Relaxed crystal structures

CaPm2Al2O7 (I4/mmm), relaxed in r2SCAN:
{"group": "I4/mmm", "cell": {"a": 3.674, "c": 20.035}, "sites": [["Ca", "2a", 0, 0, 0], ["Pm", "4e", 0, 0, 0.1803], ["Al", "4e", 0, 0, 0.4092], ["O", "2b", 0, 0, 0.5], ["O", "4e", 0, 0, 0.2978], ["O", "8g", 0, 0.5, 0.1004]]}

CaO (F-43m), relaxed in r2SCAN:
{"group": "F-43m", "cell": {"a": 5.208}, "sites": [["Ca", "4a", 0, 0, 0], ["O", "4c", 0.25, 0.25, 0.25]]}

CaTiO3 (R-3c), relaxed in r2SCAN:
{"group": "R-3c", "cell": {"a": 5.425, "c": 13.178}, "sites": [["Ca", "6a", 0, 0, 0.25], ["Ti", "6b", 0, 0, 0], ["O", "18e", 0.4308, 0, 0.25]]}

CaBi2Al2O7 (R32), relaxed in r2SCAN:
{"group": "R32", "cell": {"a": 5.351, "c": 22.643}, "sites": [["Ca", "3a", 0, 0, 0], ["Al", "6c", 0, 0, 0.4227], ["Bi", "6c", 0, 0, 0.2188], ["O", "3b", 0, 0, 0.5], ["O", "18f", 0.3513, -0.0105, 0.066]]}

CaAl2O(BO3)2 (P-6), relaxed in r2SCAN:
{"group": "P-6", "cell": {"a": 4.797, "c": 7.874}, "sites": [["Ca", "1a", 0, 0, 0], ["Al", "2h", "1/3", "2/3", 0.2868], ["B", "2i", "2/3", "1/3", 0.1992], ["O", "1d", "1/3", "2/3", 0.5], ["O", "6l", 0.4004, 0.0319, 0.1925]]}

CaTa2O6 (R32), relaxed in r2SCAN:
{"group": "R32", "cell": {"a": 5.493, "c": 13.504}, "sites": [["Ca", "3a", 0, 0, 0], ["Ta", "6c", 0, 0, 0.2502], ["O", "9d", 0.424, 0, 0], ["O", "9e", 0.5524, 0, 0.5]]}

Cs2Ca(O2)2 (I41/amd), relaxed in r2SCAN:
{"group": "I4_1/amd", "origin": 2, "cell": {"a": 8.399, "c": 7.632}, "sites": [["Ca", "4a", 0, 0.75, 0.125], ["Cs", "8d", 0, 0, 0.5], ["O", "16h", 0, 0.0404, 0.0884]]}
